Relaxed surfaces of AuMg4GaSi (P4/mmm)

Miller indices refer to the conventional cell with roughly a = 4.5 Å, c = 6.7 Å. A slab's termination, or an adsorbate's site, needn't be the most stable one. Unless it was free, the lattice is the bulk crystal's, which may come from another functional.

A (101) slab (8 Au, 8 Ga, 32 Mg and 8 Si atoms), relaxed in r2SCAN:
56
Lattice="8.2097 0 0 0 8.8579 0 0 0 29.2367" pbc="T T F"
Au 8.145 0 7.643
Mg 5.47 0 8.011
Mg 1.575 2.209 8.163
Mg 1.575 6.648 8.163
Mg 5.582 4.429 8.279
Si 2.873 4.429 8.836
Si 2.926 0 8.874
Ga 7.039 2.143 8.92
Ga 7.039 6.715 8.92
Mg 4.307 2.206 9.863
Mg 0.274 4.429 9.923
Mg 4.307 6.652 9.863
Mg 0.529 0 10.171
Au 5.968 0 10.775
Au 5.759 4.429 11.114
Mg 2.995 4.429 11.622
Mg 3.228 0 11.786
Mg 7.35 2.216 11.855
Mg 7.35 6.642 11.855
Ga 4.614 2.311 12.75
Si 0.514 4.429 12.735
Ga 4.614 6.546 12.75
Si 0.531 0 12.771
Mg 1.912 2.226 13.623
Mg 1.912 6.632 13.623
Mg 6.077 0 13.684
Mg 6.247 4.429 13.821
Au 3.476 4.429 14.551
Au 3.387 0 14.686
Mg 0.615 0 15.416
Mg 4.95 2.203 15.613
Mg 0.786 4.429 15.553
Mg 4.95 6.655 15.613
Si 6.348 0 16.501
Ga 2.249 2.118 16.487
Si 6.331 4.429 16.466
Ga 2.249 6.74 16.487
Mg 7.722 2.213 17.381
Mg 7.722 6.645 17.381
Mg 3.634 4.429 17.451
Mg 3.867 0 17.615
Au 1.103 0 18.123
Au 0.894 4.429 18.462
Mg 6.333 4.429 19.066
Mg 6.588 0 19.314
Mg 2.555 2.223 19.374
Mg 2.555 6.635 19.374
Ga 8.032 2.286 20.316
Ga 8.032 6.571 20.316
Si 3.989 0 20.401
Si 3.936 4.429 20.363
Mg 1.28 0 20.958
Mg 5.287 2.219 21.073
Mg 5.287 6.638 21.073
Mg 1.392 4.429 21.226
Au 6.927 4.429 21.594

A (101) slab (4 Au, 4 Ga, 16 Mg and 4 Si atoms), relaxed in r2SCAN with the first 11 atoms held:
28
Lattice="4.429 0 0 0 8.2097 0 0 0 28.3557" pbc="T T F"
Ga 2.214 2.236 11.873
Si 0 6.341 11.873
Mg 2.214 7.716 12.754
Mg 0 3.771 12.856
Au 0 1.042 13.737
Mg 0 6.522 14.618
Mg 2.214 2.577 14.721
Si 0 3.952 15.602
Ga 2.214 8.057 15.602
Mg 2.214 5.327 16.483
Mg 0 1.382 16.585
Mg 0 3.131 7.313
Mg 2.214 7.363 7.42
Si 0 0.486 8.007
Ga 2.214 4.616 8.132
Mg 2.214 1.899 9.021
Mg 0 6.169 9.111
Au 0 3.524 10.062
Mg 0 0.714 10.829
Mg 2.214 4.978 11.008
Au 0 6.866 17.428
Mg 0 4.05 18.219
Mg 2.214 0.177 18.504
Si 0 1.589 19.482
Ga 2.214 5.645 19.537
Mg 2.214 2.889 20.293
Mg 0 7.21 20.261
Au 0 4.562 20.731

A (112) slab (5 Au, 5 Ga, 20 Mg and 5 Si atoms), relaxed in r2SCAN:
35
Lattice="6.2635 0 0 0 9.3282 0 0 0 23.7306" pbc="T T F"
Si 3.132 0.429 7.123
Mg 1.638 2.743 7.132
Mg 4.626 2.743 7.132
Ga 3.132 5.054 7.237
Au 0 5.068 7.322
Mg 1.621 7.509 7.307
Mg 4.642 7.509 7.307
Mg 1.607 0.641 9.43
Mg 4.656 0.641 9.43
Ga 0 3.046 9.478
Si 0 7.716 9.526
Au 3.132 3.138 9.551
Mg 1.559 5.464 9.646
Mg 4.704 5.464 9.646
Mg 1.576 7.882 11.801
Mg 4.688 7.882 11.801
Au 0 0.917 11.865
Ga 3.132 0.917 11.865
Mg 1.576 3.28 11.929
Mg 4.688 3.28 11.929
Si 3.132 5.581 11.865
Mg 1.559 5.698 14.084
Mg 4.704 5.698 14.084
Si 0 3.446 14.204
Au 3.132 8.024 14.18
Mg 1.607 1.193 14.301
Mg 4.656 1.193 14.301
Ga 0 8.116 14.253
Mg 1.621 3.652 16.424
Mg 4.642 3.652 16.424
Au 0 6.094 16.409
Ga 3.132 6.108 16.493
Si 3.132 1.405 16.607
Mg 1.638 8.419 16.599
Mg 4.626 8.419 16.599
